Relaxed structures: amorphous As39Ge17Sb11Se33

A learned potential made each cell by melting and quenching, and DFT then relaxed it at 0 K.

A cell of the glass, with its volume free (As39Ge17Sb11Se33), relaxed in r2SCAN+rVV10:
100
Lattice="14.0286 0 0 0 14.0286 0 0 0 14.0286" pbc="T T T"
Ge 13.97 9.927 0.01
Se 12.162 3.14 0.115
Sb 9.286 6.171 0.158
As 5.888 12.937 0.203
Sb 9.539 3.211 0.274
Se 5.914 3.439 0.282
Se 1.892 3.787 0.29
Sb 3.733 1.955 0.447
As 5.075 10.592 0.433
Se 1.105 7.903 0.531
Sb 11.417 9.644 0.745
As 1.131 11.998 0.667
As 8.214 12.253 0.674
As 7.36 9.99 1.297
As 11.542 12.828 1.809
Se 4.154 6.272 1.98
Ge 12.605 2.28 2.303
Ge 7.796 7.218 2.289
Se 0.606 0.995 2.442
Ge 5.626 4.462 2.463
As 5.912 13.936 2.453
Se 11.925 5.774 2.703
As 13.885 12.73 2.652
Ge 4.353 10.868 2.789
Se 10.843 0.81 2.887
Se 7.745 4.979 3.303
Se 2.613 9.331 3.355
As 3.765 13.195 3.379
As 1.15 4.291 3.72
As 6.539 10.351 3.712
Se 9.317 8.425 3.815
Se 4.428 2.92 3.862
As 12.761 3.983 4.102
Ge 3.482 7.196 4.108
As 7.244 12.647 4.155
Ge 11.225 7.23 4.451
Se 12.891 8.943 4.739
Se 8.145 1.995 4.85
As 1.493 6.193 5.285
Ge 5.88 1.617 5.434
As 5.173 13.247 5.476
Sb 1.883 2.472 5.574
Se 5.351 7.081 5.566
As 1.211 12.475 5.988
Se 10.917 13.134 6.034
Ge 6.262 9.264 6.11
Se 11.042 5.685 6.258
As 2.103 10.132 6.417
Sb 8.028 3.989 6.575
As 3.014 4.707 6.641
Se 13.562 2.004 6.772
Ge 12.016 9.782 6.798
As 9.796 10.907 6.811
Se 4.354 10.578 7.023
As 5.572 3.091 7.428
Se 8.684 8.485 7.526
As 13.54 11.59 7.519
Ge 9.788 0.26 7.734
Se 7.578 13.33 7.795
As 2.348 13.673 7.835
Ge 10.471 7.127 8.118
As 9.338 2.56 8.406
As 1.57 4.925 8.616
Se 12.501 8.285 8.608
As 1.178 10.213 8.71
As 0.5 1.035 8.759
Sb 11.61 3.824 8.933
Se 2.058 7.238 8.922
Se 6.18 6.597 9.172
Se 10.153 11.055 9.239
Ge 12.969 13.213 9.283
As 6.136 2.377 9.704
Se 9.829 5.607 9.842
Sb 6.424 10.022 9.768
As 2.446 12.034 9.75
As 10.626 13.327 9.873
Ge 7.011 0.083 10.002
As 3.777 1.792 9.959
Ge 4.078 7.195 10.164
As 2.861 3.968 10.558
Se 5.672 12.348 10.855
Se 11.661 2.238 10.965
Se 4.299 9.323 11.133
Ge 0.334 12.235 11.084
As 6.525 5.411 11.295
Ge 9.237 2.9 11.506
Se 13.987 5.6 11.62
Sb 8.482 8.895 11.564
Se 0.222 9.898 11.652
Se 8.327 0.643 11.94
As 4.099 5.576 11.991
Se 3.553 0.778 12.143
Sb 0.729 3.148 12.076
As 8.698 11.491 12.424
As 11.127 11.186 12.593
Sb 11.459 7.565 12.78
As 7.01 7.179 13.02
As 0.101 13.603 13.114
As 11.657 13.464 13.441
As 13.535 6.2 13.964

A cell of the glass, with its volume free (As39Ge17Sb11Se33), relaxed in r2SCAN+rVV10:
100
Lattice="13.9314 0 0 0 13.9314 0 0 0 13.9314" pbc="T T T"
Ge 9.539 2.281 0.159
Ge 5.829 2.341 0.347
Ge 12.174 7.613 0.382
As 2.5 7.248 0.732
As 13.403 12.187 0.786
As 10.44 5.722 0.897
As 9.65 12.713 0.938
As 2.43 2.574 1.074
As 0.477 4.177 1.095
Ge 8.003 4.985 1.072
Ge 4.305 5.577 1.25
Se 6.426 6.75 1.286
As 11.331 10.938 1.317
Ge 5.589 13.717 2.138
Ge 7.105 10.532 2.225
Se 3.246 13.264 2.357
Se 12.964 7.967 2.483
Se 4.856 9.646 2.54
As 9.422 1.895 2.627
Se 5.937 2.108 2.751
As 11.665 2.975 2.994
Ge 0.603 11.918 3.05
As 8.379 4.032 3.317
As 10.652 5.194 3.33
Sb 1.515 6.347 3.43
Se 8.663 9.015 3.375
Se 3.78 4.866 3.458
Se 7.218 12.528 3.576
Se 0.073 0.366 3.743
Sb 2.493 1.11 4.169
Sb 10.035 11.132 4.321
Se 12.788 10.87 4.51
As 4.498 11.01 4.53
Se 0.247 4.581 4.909
Sb 6.591 7.893 5.085
Se 11.812 7.71 5.515
Sb 12.077 2.43 5.572
As 2.446 9.94 5.656
As 10.492 0.282 5.828
As 1.94 7.512 5.838
As 4.184 6.571 6.349
As 6.06 10.21 6.31
Se 3.275 13.597 6.292
As 0.15 11.624 6.486
As 10.669 4.472 6.612
Se 5.46 2.583 6.719
Sb 13.013 5.869 6.927
Se 8.195 6.979 6.932
Se 9.734 10.604 6.878
As 7.676 3.485 6.962
Ge 10.217 8.292 7.16
Ge 8.861 1.277 7.415
As 12.272 13.244 7.361
Ge 4.305 4.438 7.689
As 3.898 10.25 7.677
Se 7.327 13.438 7.811
As 13.868 1.092 7.903
Se 2.193 3.47 8.015
As 13.325 9.804 7.988
As 1.827 13.403 8.242
Ge 3.951 7.922 8.394
Ge 10.706 3.87 8.991
Ge 12.073 11.626 9.275
Ge 2.784 1.519 9.437
Se 1.814 7.469 9.408
Se 10.99 7.981 9.405
As 1.368 9.862 9.448
Se 10.089 1.585 9.482
As 7.354 3.586 9.52
As 5.983 7.337 9.633
Se 12.861 4.176 9.886
As 5.32 4.965 9.9
Se 9.031 5.199 10.099
Sb 8.735 9.427 10.103
Se 6.299 11.124 10.211
Sb 7.471 13.439 10.387
Sb 13.182 1.623 10.504
Se 4.965 1.197 10.57
Se 9.986 11.722 10.551
Se 13.523 12.476 10.966
As 1.606 2.516 11.353
Ge 13.664 10.012 11.572
Se 3.108 11.906 11.59
As 5.543 7.861 12.01
Ge 3.923 0.011 12.445
Se 13.348 6.663 12.463
Se 3.217 8.344 12.586
Sb 5.129 10.496 12.554
Se 10.182 0.233 12.998
Sb 8.8 8.82 13.007
As 7.616 3.482 13.124
As 11.083 3.991 13.136
As 11.334 9.617 13.142
As 1.757 0.915 13.228
As 1.403 5.541 13.193
As 3.998 3.768 13.513
As 6.083 13.901 13.593
Se 13.007 2.676 13.757
Se 0.758 10.385 13.808
As 7.906 11.236 13.856

A cell of the glass, with its volume free (As39Ge17Sb11Se33), relaxed in r2SCAN+rVV10:
100
Lattice="14.1655 0 0 0 14.1655 0 0 0 14.1655" pbc="T T T"
Se 3.74 6.528 0.619
Sb 10.904 7.643 0.639
As 6.52 4.442 0.672
Ge 1.364 11.096 0.724
As 1.79 0.218 0.918
As 4.912 1.562 0.88
As 7.151 8.364 0.897
Se 0.063 6.683 1.08
Se 3.453 10.012 1.062
Ge 7.277 2.131 1.289
Sb 1.909 4.876 1.37
As 7.127 12.155 1.527
As 10.043 5.395 1.856
As 0.189 12.851 1.981
As 3.971 13.685 1.997
Se 9.409 12.922 2.141
As 8.72 9.067 2.654
As 4.291 2.956 2.83
As 6.787 5.358 3.005
Se 11.662 1.181 3.254
As 6.751 10.481 3.316
As 13.99 1.626 3.357
As 8.073 1.893 3.64
Ge 8.83 6.704 3.641
Se 4.899 6.708 3.705
Se 12.537 4.348 3.821
As 3.194 0.96 3.905
As 6.591 14.056 3.854
Se 13.966 9.501 3.987
As 6.24 3.356 4.387
As 0.354 13.498 4.377
As 12.091 13.149 4.501
Sb 11.615 6.588 4.836
Se 3.427 11.03 4.82
As 7.461 12.056 5.141
As 14.116 3.246 5.28
As 4.954 0.563 5.569
Se 1.973 7.15 5.567
Ge 13.845 7.787 5.7
Ge 13.181 11.006 5.656
Ge 5.482 6.913 6.009
Ge 5.102 12.295 5.982
Se 11.027 9.68 6.093
As 10.137 2.959 6.238
Se 7.821 7.12 6.381
Ge 2.564 9.349 6.373
Ge 12.381 2.161 6.635
Se 12.14 13.94 6.805
Se 1.899 1.043 7.227
Se 4.546 5.089 7.255
Sb 10.447 5.447 7.301
As 4.716 8.753 7.453
As 0.744 10.546 7.582
Se 8.67 13.821 7.676
Se 12.99 5.329 7.901
Se 7.189 3.302 8.217
As 13.965 8.382 8.151
Ge 9.176 1.955 8.282
Ge 11.654 9.272 8.331
Se 4.876 12.264 8.368
Sb 7.717 8.791 8.53
As 4.254 6.812 8.948
Sb 0.491 13.849 9.041
As 12.886 1.837 9.125
Ge 3.021 2.05 9.103
Se 12.035 11.463 9.192
Ge 6.939 13.171 9.166
As 1.818 4.186 9.527
Ge 5.482 2.399 9.649
Se 10.05 8.026 9.583
As 6.546 6.801 9.956
Ge 12.748 4.997 10.236
As 10.667 1.899 10.339
Se 7.799 11.391 10.517
Se 2.4 0.443 10.739
Se 10.492 4.295 10.704
As 14.145 3.092 10.833
Se 6.396 0.554 10.861
Sb 10.252 12.216 10.925
As 4.309 9.827 11.163
Se 13.301 6.923 11.453
Se 5.271 3.833 11.569
Ge 2.987 4.593 11.665
Se 2.227 8.721 11.667
As 5.727 7.949 11.986
Sb 13.423 13.238 12.268
Ge 3.529 6.873 12.445
Se 10.751 10.156 12.415
As 1.762 12.817 13.172
As 8.674 7.445 13.316
Se 1.764 3.434 13.379
Sb 4.72 11.372 13.406
Sb 12.55 5.614 13.625
Se 12.318 0.898 13.733
Se 8.867 1.894 13.691
As 7.24 10.523 13.85
As 12.197 11.414 13.904
Sb 10.035 13.764 13.93
As 8.712 5.06 13.973
Se 13.805 9.652 14.051

A cell of the glass, with its volume free (As39Ge17Sb11Se33), relaxed in r2SCAN+rVV10:
100
Lattice="14.0226 0 0 0 14.0226 0 0 0 14.0226" pbc="T T T"
Se 6.841 8.233 0.113
As 12.59 1.129 0.24
Se 0.599 10.997 0.287
As 8.594 12.555 0.682
Ge 1.053 6.372 0.844
Se 2.872 7.897 0.825
As 6.695 3.316 1.156
As 4.609 4.494 1.197
Ge 13.25 9.348 1.308
As 11.018 12.535 1.358
Se 2.784 2.821 1.521
Se 10.714 2.095 1.649
Se 3.444 13.402 1.832
Se 11.101 10.224 1.985
Ge 12.564 3.497 2.349
Sb 5.405 1 2.543
As 7.911 13.949 2.562
As 8.239 6.683 2.891
Se 5.896 10.665 2.903
As 12.123 5.812 3.006
As 0.525 6.233 3.247
As 5.888 7.169 3.408
As 13.574 0.027 3.482
Ge 5.075 4.832 3.583
As 13.789 8.53 3.591
As 3.97 11.952 3.689
Sb 10.87 13.962 3.722
As 8.884 4.478 3.894
As 1.93 9.71 3.859
As 0.025 2.419 4.001
As 7.452 12.052 4.099
Se 3.15 4.111 4.834
As 9.592 7.775 4.774
As 5.583 13.45 4.846
As 6.812 3.632 4.88
As 2.719 7.834 5.338
Se 11.108 11.791 5.342
Ge 12.087 5.451 5.439
Ge 6.233 7.284 5.781
As 12.507 3.023 5.889
As 1.025 10.743 5.939
Se 2.365 0.039 6.044
As 9.701 5.617 5.984
Se 8.337 0.863 6.099
Sb 13.816 13.224 6.052
Se 8.005 8.803 6.199
Se 4.561 8.767 6.579
Ge 5.863 0.935 6.935
As 6.521 5.061 6.895
Ge 13.041 7.292 6.943
Sb 3.294 11.806 6.909
Sb 9.406 12.622 7.146
Sb 4.129 3.781 7.208
Ge 1.162 8.543 7.161
Se 0.346 2.626 7.395
Se 11.65 9.193 7.374
Sb 9.467 2.343 8.21
Se 11.014 0.251 8.371
Se 2.744 5.729 8.41
Se 5.887 13.065 8.547
Ge 0.731 4.537 8.761
Se 12.985 6.07 8.993
Se 2.589 1.082 9.233
As 2.602 8.973 9.238
As 0.106 11.529 9.151
Se 6.97 2.558 9.36
Se 9.715 5.606 9.526
As 2.508 11.453 9.489
As 11.454 9.009 9.83
Sb 7.469 6.754 10.051
As 10.414 11.317 10.085
Sb 13.727 13.936 10.339
Ge 6.267 0.494 10.374
Se 7.04 10.016 10.688
Se 10.925 2.485 10.825
Se 0.351 3.72 10.946
As 13.399 10.039 10.988
As 1.077 8.283 11.102
Sb 5.744 4.801 11.166
Se 8.231 13.511 11.198
Se 4.396 7.166 11.395
Ge 2.786 1.445 11.495
Sb 11.032 5.003 11.711
As 11.884 12.481 11.831
As 2.529 3.896 11.851
As 8.976 10.628 12.031
Se 4.956 0.744 12.321
Ge 5.55 9.011 12.324
Ge 10.917 0.65 12.445
Se 1.139 0.016 12.561
Ge 8.342 7.147 12.604
Se 10.236 8.612 12.627
As 7.469 3.611 12.876
Se 4.05 10.765 12.881
Ge 2.084 9.423 13.163
As 8.594 0.592 13.313
As 9.214 5.138 13.654
Se 13.159 7.423 13.855
As 13.059 3.543 13.982
Ge 1.433 4.028 14.019

A cell of the glass, with its volume free (As39Ge17Sb11Se33), relaxed in r2SCAN+rVV10:
100
Lattice="14.0269 0 0 0 14.0269 0 0 0 14.0269" pbc="T T T"
Ge 0.291 5.112 0.15
Sb 8.063 7.08 0.246
Se 5.466 7.881 0.186
Se 12.778 6.964 0.457
As 0.109 13.264 0.53
Sb 3.862 4.687 0.59
As 13.314 2.957 0.8
As 9.546 0.884 0.998
Ge 3.129 11.318 1.006
Se 9.876 4.805 1.143
Se 9.594 9.088 1.121
As 1.252 9.658 1.26
Sb 5.786 10.664 1.312
Ge 5.887 0.276 1.432
As 7.529 2.084 1.81
Sb 3.281 0.878 1.895
As 1.802 5.788 1.95
Ge 11.736 5.836 2.304
Sb 5.085 7.072 2.642
Se 7.615 6.35 2.717
As 11.979 10.196 2.807
Se 11.219 12.51 2.783
As 12.738 3.696 3.041
Se 6.399 12.602 3.012
As 0.465 12.885 3.054
Se 2.9 12.648 3.282
As 0.389 10.456 3.436
Se 5.136 9.49 3.52
As 1.125 4.028 3.578
Se 5.093 3.834 4.198
As 9.192 3.309 4.401
As 8.522 0.879 4.503
As 11.725 7.029 4.499
As 0.645 7.59 4.676
Se 10.803 9.239 4.697
Ge 10.655 13.652 4.89
Ge 7.131 4.467 5.337
As 3.146 7.499 5.324
Se 12.356 1.049 5.62
As 0.329 5.302 5.565
Sb 5.211 0.414 5.721
Se 1.742 1.252 5.78
As 7.649 6.934 5.765
Ge 0.113 13.375 5.811
Ge 10.004 6.127 6.097
As 2.581 9.695 6.294
Se 6.695 10.669 6.317
As 4.422 2.917 6.399
Se 10.248 3.783 6.503
Se 10.387 11.904 6.472
As 7.674 0.684 6.8
As 0.297 8.896 6.813
As 2.391 5.713 6.897
Ge 8.153 12.327 7.226
As 6.498 3.602 7.539
Se 4.264 13.113 7.768
Ge 2.42 0.56 7.94
Se 11.107 6.843 8.076
As 7.166 7.178 8.227
Ge 5.921 9.399 8.203
As 0.884 7.024 8.335
Se 13.583 3.245 8.396
As 5.336 5.56 8.492
As 9.874 8.885 8.475
As 3.472 9.913 8.574
Se 0.507 13.316 8.654
Se 11.044 0.366 9.387
Ge 1.632 4.106 9.402
Ge 13.276 1.203 9.477
Se 3.122 2.117 9.551
Se 8.354 12.104 9.588
As 2.774 7.822 9.66
Se 11.637 9.958 9.746
Se 6.952 2.184 10.117
Sb 9.881 3.664 10.238
As 6.459 10.792 10.243
Ge 9.177 7.79 10.588
Sb 5.98 4.558 10.931
As 2.463 11.906 11.158
As 0.282 10.982 11.318
Se 11.903 4.746 11.504
As 8.446 5.547 11.452
As 11.543 8.266 11.521
Se 7.609 9.279 11.74
Se 13.721 1.206 11.808
Sb 1.405 8.565 11.841
Sb 11.434 13.938 11.932
Ge 1.514 4.437 12.054
Ge 7.355 1.532 12.346
Se 3.348 6.085 12.442
Se 3.532 10.045 12.353
As 9.823 1.964 12.666
Sb 10.72 10.222 13.133
As 6.487 13.418 13.207
Se 2.782 2.711 13.301
Ge 11.325 3.715 13.565
As 13.67 10.933 13.829
As 2.432 13.364 13.782
Se 6.772 3.299 13.851
Se 8.687 12.872 14.011

A cell of the glass, with its volume free (As39Ge17Sb11Se33), relaxed in r2SCAN+rVV10:
100
Lattice="14.0634 0 0 0 14.0634 0 0 0 14.0634" pbc="T T T"
As 4.944 0.092 0.094
As 4.426 2.553 0.097
Sb 12.646 5.285 0.576
As 7.088 13.121 0.936
As 11.428 1.122 1.067
As 2.668 5.519 1.167
Ge 5.217 9.079 1.24
As 2.095 12.319 1.333
Se 11.046 7.261 1.4
Se 8.526 3.698 1.552
As 13.864 9.338 1.949
Se 7.453 9.368 2.038
Ge 0.283 3.143 2.199
As 13.978 13.29 2.178
As 10.29 11.5 2.291
As 3.877 13.713 2.381
Sb 4.121 3.662 2.527
As 0.602 5.541 2.47
As 7.661 0.769 2.57
Se 11.957 2.95 2.651
As 2.23 1.747 2.779
Ge 1.908 10.385 2.823
Se 3.598 8.603 2.896
Ge 12.669 11.281 2.884
Sb 10.154 14.053 3.147
Se 5.159 11.916 3.451
Ge 8.798 4.914 3.58
Ge 10.67 6.558 3.647
Se 6.711 6.031 3.847
Ge 7.522 8.225 4.116
Ge 6.611 13.556 4.396
Se 9.801 8.46 4.752
Se 12.529 5.761 4.933
As 1.515 0.868 5.008
Se 8.907 3.144 5.113
As 1.362 8.226 5.139
As 1.504 10.775 5.237
Se 12.382 10.782 5.22
Se 8.165 12.175 5.542
Se 3.805 5.66 5.896
Se 6.307 9.177 5.921
As 5.538 1.133 5.964
Sb 12.258 13.333 6.004
As 3.807 11.378 6.132
Se 1.258 2.941 6.161
As 13.262 7.705 6.349
Ge 3.44 13.915 6.344
Sb 9.029 0.197 6.795
Ge 10.416 4.197 6.883
As 2.702 7.46 7.066
As 5.763 5.145 7.259
Se 11.609 2.004 7.357
As 10.025 10.594 7.513
As 7.703 8.162 7.647
Se 0.209 13.527 7.651
Ge 13.947 1.864 7.83
As 0.629 6.274 7.821
Se 6.611 0.325 8.037
As 10.746 12.83 8.235
Se 2.927 10.788 8.299
Se 3.098 0.603 8.628
Se 13.702 9.886 8.552
As 5.674 7.219 8.65
As 8.731 3.99 8.847
As 7.883 10.412 8.783
As 4.694 3.699 9.002
As 11.42 9.211 9.044
Ge 6.85 2.535 9.315
As 12.562 4.598 9.447
As 0.682 7.986 9.656
Sb 4.059 12.541 9.837
Se 0.175 3.001 9.927
Ge 10.533 3.598 10.48
As 6.977 6.273 10.511
Se 4.966 9.586 10.606
Sb 12.615 7.074 11.045
Ge 8.929 10.547 11.041
As 11.39 10.739 10.98
As 4.891 5.073 11.061
Se 8.029 12.753 11.292
Se 11.007 1.426 11.384
Se 6.738 1.666 11.546
Se 2.085 12.065 11.491
Ge 6.33 8.178 11.95
Se 10.217 5.158 12.329
Sb 2.976 9.802 12.377
Ge 6.145 3.68 12.71
As 11.954 9.162 12.826
Se 8.331 9.118 12.853
Sb 2.012 4.218 12.965
Se 0.325 6.567 12.974
As 9.711 1.78 13.37
Ge 8.923 13.495 13.399
Se 5.011 7.259 13.74
As 14.032 10.248 13.674
Sb 13.135 12.871 13.741
Sb 8.055 5.442 13.791
Se 0.247 2.588 13.871
Se 4.706 10.97 13.996
As 10.66 11.776 13.956
